Relaxed structures: Ni(001) on Ca-ended CaSnO3(010) (orthorhombic perovskite structure)

The metal film is strained to fit the substrate, and the learned potential PET-MAD placed it. DFT then relaxed the substrate's upper half and the film's two nearest planes, with the rest of the film rigid.

The interface (32 Ca, 84 Ni, 96 O and 32 Sn atoms), relaxed in r2SCAN+rVV10:
244
Lattice="5.4976 0 0 0 22.6812 0 0 0 32.643" pbc="T T F"
O 1.73 1.109 5.5
O 1.015 3.944 5.5
O 1.73 6.779 5.5
O 1.015 9.614 5.5
O 1.73 12.449 5.5
O 1.015 15.284 5.5
O 1.73 18.12 5.5
O 1.015 20.954 5.5
Sn 0.097 0.029 5.933
Sn 2.649 2.864 5.933
Sn 0.097 5.699 5.933
Sn 2.649 8.534 5.933
Sn 0.097 11.37 5.933
Sn 2.649 14.205 5.933
Sn 0.097 17.04 5.933
Sn 2.649 19.875 5.933
O 4.324 1.606 6.255
O 3.92 4.441 6.255
O 4.324 7.276 6.255
O 3.92 10.112 6.255
O 4.324 12.947 6.255
O 3.92 15.782 6.255
O 4.324 18.617 6.255
O 3.92 21.452 6.255
Ca 2.863 0.289 7.794
Ca 5.381 3.124 7.794
Ca 2.863 5.959 7.794
Ca 5.381 8.794 7.794
Ca 2.863 11.629 7.794
Ca 5.381 14.465 7.794
Ca 2.863 17.3 7.794
Ca 5.381 20.135 7.794
O 2.163 2.62 7.878
O 0.584 5.455 7.878
O 2.163 8.29 7.878
O 0.584 11.125 7.878
O 2.163 13.961 7.878
O 0.584 16.796 7.878
O 2.163 19.631 7.878
O 0.584 22.466 7.878
O 4.397 1.672 9.361
O 3.848 4.507 9.361
O 4.397 7.342 9.361
O 3.848 10.178 9.361
O 4.397 13.013 9.361
O 3.848 15.848 9.361
O 4.397 18.683 9.361
O 3.848 21.518 9.361
Sn 2.748 2.826 9.84
Sn 5.497 5.661 9.84
Sn 2.748 8.496 9.84
Sn 5.497 11.331 9.84
Sn 2.748 14.166 9.84
Sn 5.497 17.002 9.84
Sn 2.748 19.837 9.84
Sn 5.497 22.672 9.84
O 1.653 1.143 10.271
O 1.094 3.978 10.271
O 1.653 6.813 10.271
O 1.094 9.649 10.271
O 1.653 12.484 10.271
O 1.094 15.319 10.271
O 1.653 18.154 10.271
O 1.094 20.989 10.271
O 4.925 0.218 11.799
Ca 0.078 2.528 11.799
O 3.321 3.053 11.799
Ca 2.671 5.364 11.799
O 4.925 5.888 11.799
Ca 0.078 8.199 11.799
O 3.321 8.723 11.799
Ca 2.671 11.034 11.799
O 4.925 11.559 11.799
Ca 0.078 13.869 11.799
O 3.321 14.394 11.799
Ca 2.671 16.704 11.799
O 4.925 17.229 11.799
Ca 0.078 19.539 11.799
O 3.321 20.064 11.799
Ca 2.671 22.375 11.799
O 1.668 6.797 13.345
O 1.68 1.121 13.358
O 1.077 3.954 13.367
O 1.069 9.637 13.351
O 1.671 12.47 13.367
O 1.081 15.312 13.352
O 1.681 18.143 13.373
O 1.085 20.967 13.373
Sn 2.757 2.826 13.767
Sn 5.495 5.669 13.759
Sn 2.742 8.504 13.755
Sn 5.485 11.341 13.762
Sn 2.751 14.181 13.764
Sn 0.004 17.011 13.769
Sn 2.765 19.845 13.78
Sn 0.01 22.679 13.769
O 4.424 1.687 14.196
O 3.835 4.525 14.185
O 4.404 7.363 14.184
O 3.819 10.203 14.183
O 4.411 13.044 14.187
O 3.842 15.871 14.218
O 4.424 18.703 14.212
O 3.855 21.534 14.224
O 2.202 2.604 15.746
Ca 5.453 3.153 15.692
O 0.566 5.459 15.728
Ca 2.816 5.979 15.69
O 2.157 8.282 15.717
Ca 5.41 8.816 15.697
O 0.534 11.124 15.734
Ca 2.782 11.653 15.684
O 2.177 13.98 15.737
Ca 5.42 14.487 15.72
Ca 2.836 17.322 15.749
Ca 5.465 20.149 15.716
Ca 2.856 0.3 15.753
O 0.572 16.805 15.751
O 2.234 19.647 15.778
O 0.591 22.452 15.754
O 4.471 1.722 17.249
O 3.829 4.557 17.244
O 4.402 7.385 17.24
O 3.76 10.221 17.25
O 4.394 13.049 17.245
O 4.499 18.758 17.336
O 3.839 15.899 17.354
O 3.872 21.55 17.384
Sn 0.054 0.026 17.722
Sn 2.798 2.843 17.714
Sn 5.482 5.679 17.697
Sn 2.72 8.493 17.681
Sn 5.431 11.327 17.703
Sn 2.732 14.152 17.711
Sn 0.052 17.014 17.733
Sn 2.799 19.834 17.775
O 1.723 1.157 18.144
O 1.125 4.012 18.118
O 1.626 6.83 18.109
O 1.047 9.652 18.099
O 1.588 12.489 18.104
O 1.096 15.315 18.135
O 1.745 18.134 18.111
O 1.167 21.025 18.18
Ca 2.657 10.986 19.449
Ca 0.065 2.556 19.51
Ca 2.721 5.368 19.488
Ca 5.463 8.194 19.505
Ca 5.476 13.82 19.511
Ca 2.848 16.65 19.519
Ca 0.03 19.555 19.505
O 4.899 5.96 19.647
O 3.258 8.713 19.638
Ca 2.79 22.349 19.554
O 4.974 0.322 19.655
O 3.378 3.112 19.662
O 4.839 11.571 19.661
O 3.25 14.316 19.685
O 5.076 17.301 19.712
O 3.255 19.956 19.875
Ni 2.952 13.685 21.541
Ni 0.323 17.474 21.523
Ni 5.242 0.355 21.568
Ni 3.59 3.139 21.637
Ni 4.833 5.882 21.605
Ni 3.162 8.605 21.586
Ni 4.431 11.426 21.64
Ni 2.238 19.082 21.716
Ni 4.229 20.434 21.826
Ni 1.67 1.788 22.038
Ni 1.631 15.668 22.047
Ni 0.487 3.921 22.065
Ni 1.255 7.247 22.062
Ni 0.01 9.359 22.09
Ni 2.03 10.621 22.101
Ni 0.816 12.772 22.067
Ni 4.945 14.881 22.118
Ni 3.587 16.961 22.149
Ni 1.018 21.201 22.057
Ni 2.498 5.166 22.157
Ni 3.005 22.436 22.21
Ni 0.551 19.539 23.547
Ni 0.003 2.322 23.635
Ni 4.239 4.528 23.645
Ni 5.021 7.738 23.635
Ni 3.756 9.961 23.632
Ni 4.519 13.135 23.622
Ni 1.855 17.527 23.6
Ni 1.289 0.233 23.718
Ni 3.428 1.402 23.677
Ni 2.139 3.447 23.709
Ni 0.796 5.64 23.714
Ni 2.957 6.788 23.669
Ni 1.672 8.88 23.696
Ni 0.325 11.068 23.702
Ni 2.458 12.193 23.677
Ni 3.227 15.265 23.712
Ni 5.283 16.501 23.737
Ni 3.938 18.659 23.652
Ni 2.634 20.692 23.702
Ni 4.748 21.802 23.694
Ni 1.098 14.277 23.779
Ni 5.153 0.771 25.45
Ni 1.75 1.851 25.45
Ni 3.844 2.931 25.45
Ni 0.441 4.011 25.45
Ni 2.535 5.091 25.45
Ni 4.629 6.171 25.45
Ni 1.226 7.251 25.45
Ni 3.32 8.331 25.45
Ni 5.415 9.411 25.45
Ni 2.011 10.491 25.45
Ni 4.106 11.572 25.45
Ni 0.703 12.652 25.45
Ni 2.797 13.732 25.45
Ni 4.891 14.812 25.45
Ni 1.488 15.892 25.45
Ni 3.582 16.972 25.45
Ni 0.179 18.052 25.45
Ni 2.273 19.132 25.45
Ni 4.368 20.212 25.45
Ni 0.964 21.292 25.45
Ni 3.059 22.372 25.45
Ni 1.357 0.231 27.183
Ni 3.451 1.311 27.183
Ni 0.048 2.391 27.183
Ni 2.142 3.471 27.183
Ni 4.237 4.551 27.183
Ni 0.834 5.631 27.183
Ni 2.928 6.711 27.183
Ni 5.022 7.791 27.183
Ni 1.619 8.871 27.183
Ni 3.713 9.951 27.183
Ni 0.31 11.031 27.183
Ni 2.404 12.112 27.183
Ni 4.498 13.192 27.183
Ni 1.095 14.272 27.183
Ni 3.19 15.352 27.183
Ni 5.284 16.432 27.183
Ni 1.881 17.512 27.183
Ni 3.975 18.592 27.183
Ni 0.572 19.672 27.183
Ni 2.666 20.752 27.183
Ni 4.76 21.832 27.183

The substrate's slab alone (32 Ca, 96 O and 32 Sn atoms), relaxed in r2SCAN+rVV10:
160
Lattice="5.4976 0 0 0 22.6812 0 0 0 32.643" pbc="T T F"
O 1.73 1.109 5.5
O 1.015 3.944 5.5
O 1.73 6.779 5.5
O 1.015 9.614 5.5
O 1.73 12.449 5.5
O 1.015 15.284 5.5
O 1.73 18.12 5.5
O 1.015 20.954 5.5
Sn 0.097 0.029 5.933
Sn 2.649 2.864 5.933
Sn 0.097 5.699 5.933
Sn 2.649 8.534 5.933
Sn 0.097 11.37 5.933
Sn 2.649 14.205 5.933
Sn 0.097 17.04 5.933
Sn 2.649 19.875 5.933
O 4.324 1.606 6.255
O 3.92 4.441 6.255
O 4.324 7.276 6.255
O 3.92 10.112 6.255
O 4.324 12.947 6.255
O 3.92 15.782 6.255
O 4.324 18.617 6.255
O 3.92 21.452 6.255
Ca 2.863 0.289 7.794
Ca 5.381 3.124 7.794
Ca 2.863 5.959 7.794
Ca 5.381 8.794 7.794
Ca 2.863 11.629 7.794
Ca 5.381 14.465 7.794
Ca 2.863 17.3 7.794
Ca 5.381 20.135 7.794
O 2.163 2.62 7.878
O 0.584 5.455 7.878
O 2.163 8.29 7.878
O 0.584 11.125 7.878
O 2.163 13.961 7.878
O 0.584 16.796 7.878
O 2.163 19.631 7.878
O 0.584 22.466 7.878
O 4.397 1.672 9.361
O 3.848 4.507 9.361
O 4.397 7.342 9.361
O 3.848 10.178 9.361
O 4.397 13.013 9.361
O 3.848 15.848 9.361
O 4.397 18.683 9.361
O 3.848 21.518 9.361
Sn 2.748 2.826 9.84
Sn 5.497 5.661 9.84
Sn 2.748 8.496 9.84
Sn 5.497 11.331 9.84
Sn 2.748 14.166 9.84
Sn 5.497 17.002 9.84
Sn 2.748 19.837 9.84
Sn 5.497 22.672 9.84
O 1.653 1.143 10.271
O 1.094 3.978 10.271
O 1.653 6.813 10.271
O 1.094 9.649 10.271
O 1.653 12.484 10.271
O 1.094 15.319 10.271
O 1.653 18.154 10.271
O 1.094 20.989 10.271
O 4.925 0.218 11.799
Ca 0.078 2.528 11.799
O 3.321 3.053 11.799
Ca 2.671 5.364 11.799
O 4.925 5.888 11.799
Ca 0.078 8.199 11.799
O 3.321 8.723 11.799
Ca 2.671 11.034 11.799
O 4.925 11.559 11.799
Ca 0.078 13.869 11.799
O 3.321 14.394 11.799
Ca 2.671 16.704 11.799
O 4.925 17.229 11.799
Ca 0.078 19.539 11.799
O 3.321 20.064 11.799
Ca 2.671 22.375 11.799
O 1.665 1.136 13.34
O 1.083 3.971 13.34
O 1.665 6.806 13.34
O 1.083 9.641 13.34
O 1.665 12.476 13.34
O 1.083 15.312 13.34
O 1.665 18.147 13.34
O 1.083 20.982 13.34
Sn 0 -0.001 13.77
Sn 2.748 2.834 13.77
Sn 0 5.669 13.77
Sn 2.748 8.504 13.77
Sn 0 11.339 13.77
Sn 2.748 14.175 13.77
Sn 0 17.01 13.77
Sn 2.748 19.845 13.77
O 4.414 1.696 14.192
O 3.832 4.531 14.192
O 4.414 7.366 14.192
O 3.832 10.201 14.192
O 4.414 13.037 14.192
O 3.832 15.872 14.192
O 4.414 18.707 14.192
O 3.832 21.542 14.192
Ca 2.823 0.309 15.73
O 2.182 2.612 15.737
Ca 5.423 3.144 15.73
O 0.567 5.447 15.737
Ca 2.823 5.979 15.73
O 2.182 8.282 15.737
Ca 5.423 8.814 15.73
O 0.567 11.117 15.737
Ca 2.823 11.649 15.73
O 2.182 13.952 15.737
Ca 5.423 14.485 15.73
O 0.567 16.787 15.737
Ca 2.823 17.32 15.73
O 2.182 19.622 15.737
Ca 5.423 20.155 15.73
O 0.567 22.457 15.737
O 4.45 1.726 17.289
O 3.796 4.561 17.289
O 4.45 7.396 17.289
O 3.796 10.231 17.289
O 4.45 13.066 17.289
O 3.796 15.902 17.289
O 4.45 18.737 17.289
O 3.796 21.572 17.289
Sn 2.732 2.818 17.719
Sn 0.016 5.653 17.719
Sn 2.732 8.488 17.719
Sn 0.016 11.323 17.719
Sn 2.732 14.159 17.719
Sn 0.016 16.994 17.719
Sn 2.732 19.829 17.719
Sn 0.016 22.664 17.719
O 1.716 1.08 18.106
O 1.032 3.915 18.106
O 1.716 6.75 18.106
O 1.032 9.586 18.106
O 1.716 12.421 18.106
O 1.032 15.256 18.106
O 1.716 18.091 18.106
O 1.032 20.926 18.106
Ca 5.373 2.473 19.487
Ca 2.873 5.308 19.487
Ca 5.373 8.143 19.487
Ca 2.873 10.979 19.487
Ca 5.373 13.814 19.487
Ca 2.873 16.649 19.487
Ca 5.373 19.484 19.487
Ca 2.873 22.319 19.487
O 5.021 0.227 19.669
O 3.225 3.062 19.669
O 5.021 5.897 19.669
O 3.225 8.732 19.669
O 5.021 11.568 19.669
O 3.225 14.403 19.669
O 5.021 17.238 19.669
O 3.225 20.073 19.669

The strained film alone (84 Ni atoms), relaxed in r2SCAN+rVV10:
84
Lattice="5.4976 0 0 0 22.6812 0 0 0 32.643" pbc="T T F"
Ni 0.153 0.099 21.934
Ni 2.248 1.179 21.934
Ni 4.342 2.259 21.934
Ni 0.939 3.339 21.934
Ni 3.033 4.419 21.934
Ni 5.127 5.499 21.934
Ni 1.724 6.579 21.934
Ni 3.818 7.659 21.934
Ni 0.415 8.739 21.934
Ni 2.509 9.819 21.934
Ni 4.604 10.9 21.934
Ni 1.2 11.98 21.934
Ni 3.295 13.06 21.934
Ni 5.389 14.14 21.934
Ni 1.986 15.22 21.934
Ni 4.08 16.3 21.934
Ni 0.677 17.38 21.934
Ni 2.771 18.46 21.934
Ni 4.865 19.54 21.934
Ni 1.462 20.62 21.934
Ni 3.556 21.7 21.934
Ni 3.949 0.639 23.625
Ni 0.546 1.719 23.625
Ni 2.64 2.799 23.625
Ni 4.735 3.879 23.625
Ni 1.331 4.959 23.625
Ni 3.426 6.039 23.625
Ni 0.022 7.119 23.625
Ni 2.117 8.199 23.625
Ni 4.211 9.279 23.625
Ni 0.808 10.36 23.625
Ni 2.902 11.44 23.625
Ni 4.996 12.52 23.625
Ni 1.593 13.6 23.625
Ni 3.687 14.68 23.625
Ni 0.284 15.76 23.625
Ni 2.378 16.84 23.625
Ni 4.473 17.92 23.625
Ni 1.07 19 23.625
Ni 3.164 20.08 23.625
Ni 5.258 21.16 23.625
Ni 1.855 22.24 23.625
Ni 0.153 0.098 25.403
Ni 2.247 1.178 25.403
Ni 4.341 2.258 25.403
Ni 0.938 3.339 25.403
Ni 3.032 4.418 25.403
Ni 5.127 5.499 25.403
Ni 1.723 6.579 25.403
Ni 3.818 7.659 25.403
Ni 0.414 8.739 25.403
Ni 2.509 9.819 25.403
Ni 4.603 10.899 25.403
Ni 1.2 11.979 25.403
Ni 3.294 13.059 25.403
Ni 5.388 14.139 25.403
Ni 1.985 15.219 25.403
Ni 4.079 16.299 25.403
Ni 0.676 17.379 25.403
Ni 2.77 18.459 25.403
Ni 4.865 19.539 25.403
Ni 1.462 20.619 25.403
Ni 3.556 21.699 25.403
Ni 3.949 0.638 27.136
Ni 0.545 1.718 27.136
Ni 2.64 2.798 27.136
Ni 4.734 3.879 27.136
Ni 1.331 4.959 27.136
Ni 3.425 6.039 27.136
Ni 0.022 7.119 27.136
Ni 2.116 8.199 27.136
Ni 4.21 9.279 27.136
Ni 0.807 10.359 27.136
Ni 2.901 11.439 27.136
Ni 4.996 12.519 27.136
Ni 1.593 13.599 27.136
Ni 3.687 14.679 27.136
Ni 0.284 15.759 27.136
Ni 2.378 16.839 27.136
Ni 4.472 17.919 27.136
Ni 1.069 18.999 27.136
Ni 3.163 20.079 27.136
Ni 5.258 21.159 27.136
Ni 1.854 22.239 27.136
